Relaxed structures: P-3m1 NiTe2(0001) on Fd-3m SrPd2(111)

9 cells of NiTe2(0001) on 4 of SrPd2(111), with [1-210] along [10-1]; the film is strained by −4.1% and −4.1% in the plane and +6.7% along its normal. The learned potential PET-MAD placed the film on the substrate, for up to three pairs of terminations. DFT then relaxed up to 6 Å on each side of the interface, with the rest of the substrate held and the rest of the film rigid, and the same atoms of each slab alone.

The interface (27 Ni, 48 Pd, 24 Sr and 54 Te atoms), relaxed in r2SCAN+rVV10:
153
Lattice="11.0782 0 0 -5.5391 9.594 0 0 0 43.2" pbc="T T F"
Sr 0.002 3.2 7.007
Sr 5.542 3.2 7.007
Sr -2.767 7.997 7.007
Sr 2.772 7.997 7.007
Pd 1.374 0.793 8.622
Pd 4.165 0.796 8.62
Pd 6.913 0.793 8.622
Pd 9.704 0.796 8.62
Pd 2.769 3.214 8.619
Pd 8.308 3.214 8.619
Pd -1.396 5.59 8.622
Pd 1.395 5.593 8.62
Pd 4.143 5.59 8.622
Pd 6.934 5.593 8.62
Pd -0.001 8.011 8.619
Pd 5.538 8.011 8.619
Sr -0.001 3.199 10.347
Sr 5.538 3.199 10.347
Sr -2.771 7.996 10.347
Sr 2.768 7.996 10.347
Pd 2.771 1.6 10.866
Pd 8.31 1.6 10.866
Pd 0.002 6.397 10.866
Pd 5.541 6.397 10.866
Sr 5.536 -0.001 11.435
Sr 11.075 -0.001 11.435
Sr 2.766 4.796 11.435
Sr 8.306 4.796 11.435
Pd 2.77 0 13.119
Pd 8.309 0 13.119
Pd -1.385 2.398 13.119
Pd 1.385 2.398 13.119
Pd 4.154 2.398 13.119
Pd 6.924 2.398 13.119
Pd 0 4.797 13.119
Pd 5.539 4.797 13.119
Pd -4.154 7.196 13.119
Pd -1.385 7.196 13.119
Pd 1.385 7.196 13.119
Pd 4.154 7.196 13.119
Sr -2.768 4.796 14.819
Sr 2.771 4.802 14.862
Sr 0.006 9.591 14.861
Sr 5.535 9.59 14.861
Pd 0.026 3.183 15.341
Pd 5.519 3.184 15.34
Pd -2.767 8.019 15.34
Pd 2.77 7.995 15.364
Sr 2.772 1.597 15.956
Sr 8.313 1.59 15.982
Sr 0.01 6.397 15.982
Sr 5.535 6.398 15.982
Pd -1.369 3.989 17.533
Pd 6.912 3.987 17.53
Pd -2.767 6.412 17.53
Pd -0.004 1.607 17.614
Pd 5.544 1.61 17.612
Pd 1.376 3.998 17.615
Pd 4.166 4.001 17.614
Pd 2.772 6.405 17.626
Pd -4.152 8.783 17.613
Pd -1.392 8.786 17.612
Pd 1.389 8.792 17.628
Pd 4.148 8.789 17.626
Sr 2.763 1.604 19.337
Sr 8.303 1.588 19.439
Sr 0.005 6.407 19.439
Sr 5.543 6.396 19.442
Pd -2.769 4.797 19.642
Pd 0.038 0.023 19.855
Pd 5.483 0.034 19.855
Pd 2.771 4.755 19.856
Te 2.756 8.008 21.82
Te -0.788 1.566 22.018
Te 6.311 1.571 22.01
Te 1.024 4.706 22.02
Te 4.49 4.727 22.036
Te -4.614 8.147 22.035
Te -0.969 8.147 22.011
Te 8.3 4.807 22.139
Te 2.756 1.613 22.467
Ni 8.296 0.517 23.299
Ni 0.936 6.957 23.3
Ni 4.555 6.97 23.328
Ni -0.913 3.731 23.497
Ni 6.412 3.733 23.488
Ni -2.791 6.98 23.488
Ni 0.888 0.534 23.674
Ni 4.629 0.531 23.658
Ni 2.756 3.769 23.676
Te 8.279 2.617 24.785
Te -0.892 5.921 24.786
Te 6.383 5.915 24.792
Te 2.739 5.971 24.815
Te 0.995 9.025 24.785
Te 4.511 9.042 24.814
Te 0.846 2.715 25.032
Te 4.653 2.706 25.027
Te -2.782 9.017 25.026
Te -0.863 1.571 27.757
Te 2.829 1.571 27.757
Te 6.522 1.571 27.757
Te -2.71 4.769 27.757
Te 0.983 4.769 27.757
Te 4.676 4.769 27.757
Te -4.556 7.968 27.757
Te -0.863 7.968 27.757
Te 2.83 7.968 27.757
Ni 0.983 0.506 29.151
Ni 4.676 0.506 29.151
Ni 8.369 0.506 29.151
Ni -0.863 3.704 29.151
Ni 2.829 3.704 29.151
Ni 6.522 3.704 29.151
Ni -2.71 6.902 29.151
Ni 0.983 6.902 29.151
Ni 4.676 6.902 29.151
Te 0.983 2.637 30.546
Te 4.675 2.637 30.546
Te 8.368 2.637 30.546
Te -0.864 5.835 30.546
Te 2.829 5.835 30.546
Te 6.522 5.835 30.546
Te -2.71 9.034 30.546
Te 0.983 9.034 30.546
Te 4.675 9.034 30.546
Te -0.862 1.566 33.414
Te 2.831 1.566 33.414
Te 6.524 1.566 33.414
Te -2.708 4.764 33.414
Te 0.985 4.764 33.414
Te 4.677 4.764 33.414
Te -4.554 7.962 33.414
Te -0.862 7.962 33.414
Te 2.831 7.962 33.414
Ni 0.987 0.5 34.79
Ni 4.679 0.5 34.79
Ni 8.372 0.5 34.79
Ni -0.86 3.698 34.79
Ni 2.833 3.698 34.79
Ni 6.526 3.698 34.79
Ni -2.706 6.896 34.79
Ni 0.987 6.896 34.79
Ni 4.679 6.896 34.79
Te 0.985 2.633 36.216
Te 4.678 2.633 36.216
Te 8.371 2.633 36.216
Te -0.861 5.831 36.216
Te 2.832 5.831 36.216
Te 6.524 5.831 36.216
Te -2.707 9.029 36.216
Te 0.985 9.029 36.216
Te 4.678 9.029 36.216

The strained slab of P-3m1 NiTe2(0001) alone (27 Ni and 54 Te atoms), relaxed in r2SCAN+rVV10:
81
Lattice="11.0782 0 0 -5.5391 9.594 0 0 0 28" pbc="T T F"
Te 2.743 1.618 6.956
Te 6.436 1.618 6.956
Te 10.128 1.618 6.956
Te 0.897 4.816 6.956
Te 4.589 4.816 6.956
Te 8.282 4.816 6.956
Te -0.95 8.014 6.956
Te 2.743 8.014 6.956
Te 6.436 8.014 6.956
Ni 0.895 0.553 8.361
Ni 4.588 0.553 8.361
Ni 8.28 0.553 8.361
Ni -0.952 3.751 8.361
Ni 2.741 3.751 8.361
Ni 6.434 3.751 8.361
Ni -2.798 6.949 8.361
Ni 0.895 6.949 8.361
Ni 4.588 6.949 8.361
Te 0.89 2.688 9.72
Te 4.583 2.688 9.72
Te 8.276 2.688 9.72
Te -0.956 5.886 9.72
Te 2.737 5.886 9.72
Te 6.429 5.886 9.72
Te -2.803 9.084 9.72
Te 0.89 9.084 9.72
Te 4.583 9.084 9.72
Te 2.758 1.617 12.605
Te 6.45 1.617 12.605
Te 10.143 1.617 12.605
Te 0.911 4.815 12.605
Te 4.604 4.815 12.605
Te 8.297 4.815 12.605
Te -0.935 8.013 12.605
Te 2.758 8.013 12.605
Te 6.45 8.013 12.605
Ni 0.911 0.551 13.999
Ni 4.604 0.551 13.999
Ni 8.297 0.551 13.999
Ni -0.935 3.749 13.999
Ni 2.757 3.749 13.999
Ni 6.45 3.749 13.999
Ni -2.782 6.947 13.999
Ni 0.911 6.947 13.999
Ni 4.604 6.947 13.999
Te 0.911 2.683 15.395
Te 4.603 2.683 15.395
Te 8.296 2.683 15.395
Te -0.936 5.881 15.395
Te 2.757 5.881 15.395
Te 6.45 5.881 15.395
Te -2.782 9.079 15.395
Te 0.911 9.079 15.395
Te 4.603 9.079 15.395
Te 2.759 1.611 18.262
Te 6.452 1.611 18.262
Te 10.145 1.611 18.262
Te 0.913 4.809 18.262
Te 4.605 4.809 18.262
Te 8.298 4.809 18.262
Te -0.934 8.007 18.262
Te 2.759 8.007 18.262
Te 6.452 8.007 18.262
Ni 0.915 0.546 19.639
Ni 4.608 0.546 19.639
Ni 8.3 0.546 19.639
Ni -0.932 3.744 19.639
Ni 2.761 3.744 19.639
Ni 6.454 3.744 19.639
Ni -2.778 6.942 19.639
Ni 0.915 6.942 19.639
Ni 4.608 6.942 19.639
Te 0.913 2.678 21.064
Te 4.606 2.678 21.064
Te 8.299 2.678 21.064
Te -0.933 5.876 21.064
Te 2.76 5.876 21.064
Te 6.452 5.876 21.064
Te -2.779 9.074 21.064
Te 0.913 9.074 21.064
Te 4.606 9.074 21.064

The interface (27 Ni, 48 Pd, 24 Sr and 54 Te atoms), relaxed in r2SCAN+rVV10:
153
Lattice="11.0782 0 0 -5.5391 9.594 0 0 0 43.2" pbc="T T F"
Pd 0.001 0.004 6.806
Pd 5.54 0.004 6.806
Pd -2.768 4.801 6.806
Pd 2.771 4.801 6.806
Sr -0.002 3.192 7.044
Sr 5.537 3.192 7.044
Sr -2.772 7.989 7.044
Sr 2.767 7.989 7.044
Pd 1.393 0.801 8.95
Pd 4.148 0.802 8.95
Pd 6.933 0.801 8.95
Pd 9.687 0.802 8.95
Pd 2.77 3.19 8.947
Pd 8.309 3.19 8.947
Pd -1.376 5.598 8.95
Pd 1.378 5.599 8.95
Pd 4.163 5.598 8.95
Pd 6.918 5.599 8.95
Pd 0 7.987 8.947
Pd 5.539 7.987 8.947
Sr -0.002 3.196 10.552
Sr 5.537 3.196 10.552
Sr -2.771 7.994 10.552
Sr 2.768 7.994 10.552
Pd 2.77 1.599 11.168
Pd 8.309 1.599 11.168
Pd 0 6.396 11.168
Pd 5.539 6.396 11.168
Sr 2.767 4.794 11.701
Sr 8.306 4.794 11.701
Sr -0.003 9.591 11.701
Sr 5.536 9.591 11.701
Pd 2.77 0 13.398
Pd 8.309 0 13.398
Pd -1.385 2.398 13.398
Pd 1.385 2.398 13.398
Pd 4.154 2.398 13.398
Pd 6.924 2.398 13.398
Pd 0 4.797 13.398
Pd 5.539 4.797 13.398
Pd -4.154 7.196 13.398
Pd -1.385 7.196 13.398
Pd 1.385 7.196 13.398
Pd 4.154 7.196 13.398
Sr 2.765 4.799 15.096
Sr 8.305 4.795 15.057
Sr 0 9.588 15.097
Sr 5.532 9.589 15.095
Pd 0.011 3.188 15.616
Pd 5.514 3.186 15.616
Pd -2.776 8.016 15.616
Pd 2.763 7.994 15.64
Sr 2.765 1.597 16.23
Sr 8.302 1.561 16.243
Sr 0.025 6.41 16.249
Sr 5.503 6.408 16.242
Pd -1.404 3.989 17.795
Pd 6.92 3.991 17.791
Pd -2.781 6.382 17.784
Pd -0.008 1.585 17.852
Pd 5.531 1.584 17.855
Pd 1.382 3.995 17.855
Pd 4.141 3.993 17.866
Pd 2.763 6.381 17.878
Pd -4.169 8.787 17.865
Pd -1.385 8.787 17.858
Pd 1.368 8.794 17.89
Pd 4.155 8.793 17.879
Sr 2.749 1.572 19.693
Sr 8.284 1.986 19.726
Sr -0.402 6.16 19.729
Sr 5.882 6.173 19.721
Te 6.384 3.647 22.16
Te -0.927 3.656 22.162
Te -2.802 6.912 22.173
Te 4.613 0.443 22.289
Te 0.852 0.455 22.282
Te 2.722 3.712 22.295
Te 8.267 0.369 22.469
Te 0.972 6.917 22.487
Te 4.493 6.912 22.48
Ni 8.26 2.628 23.636
Ni 6.438 5.79 23.646
Ni 0.864 2.613 23.667
Ni 4.577 2.61 23.661
Ni -0.987 5.794 23.651
Ni -2.816 8.994 23.668
Ni 2.728 5.788 23.864
Ni 0.871 9.008 23.861
Ni 4.584 9.008 23.852
Te 2.715 1.545 25.021
Te 8.258 4.737 25.017
Te 6.409 1.595 25.11
Te 10.096 1.593 25.103
Te 0.825 4.717 25.117
Te 4.612 4.71 25.117
Te -1.019 7.918 25.12
Te 6.455 7.913 25.113
Te 2.721 7.939 25.326
Te 0.99 0.41 27.948
Te 4.683 0.41 27.948
Te 8.375 0.41 27.948
Te -0.856 3.608 27.948
Te 2.836 3.608 27.948
Te 6.529 3.608 27.948
Te -2.703 6.806 27.948
Te 0.99 6.806 27.948
Te 4.683 6.806 27.948
Ni 0.99 2.542 29.342
Ni 4.683 2.542 29.342
Ni 8.375 2.542 29.342
Ni -0.857 5.74 29.342
Ni 2.836 5.74 29.342
Ni 6.529 5.74 29.342
Ni -2.703 8.938 29.342
Ni 0.99 8.938 29.342
Ni 4.683 8.938 29.342
Te 2.836 1.476 30.738
Te 6.529 1.476 30.738
Te 10.221 1.476 30.738
Te 0.989 4.674 30.738
Te 4.682 4.674 30.738
Te 8.375 4.674 30.738
Te -0.857 7.872 30.738
Te 2.836 7.872 30.738
Te 6.529 7.872 30.738
Te 0.991 0.404 33.605
Te 4.684 0.404 33.605
Te 8.377 0.404 33.605
Te -0.855 3.602 33.605
Te 2.838 3.602 33.605
Te 6.531 3.602 33.605
Te -2.701 6.8 33.605
Te 0.991 6.8 33.605
Te 4.684 6.8 33.605
Ni 0.994 2.536 34.981
Ni 4.686 2.536 34.981
Ni 8.379 2.536 34.981
Ni -0.853 5.734 34.981
Ni 2.84 5.734 34.981
Ni 6.533 5.734 34.981
Ni -2.699 8.932 34.981
Ni 0.993 8.932 34.981
Ni 4.686 8.932 34.981
Te 2.838 1.471 36.407
Te 6.531 1.471 36.407
Te 10.224 1.471 36.407
Te 0.992 4.669 36.407
Te 4.685 4.669 36.407
Te 8.378 4.669 36.407
Te -0.854 7.867 36.407
Te 2.839 7.867 36.407
Te 6.531 7.867 36.407
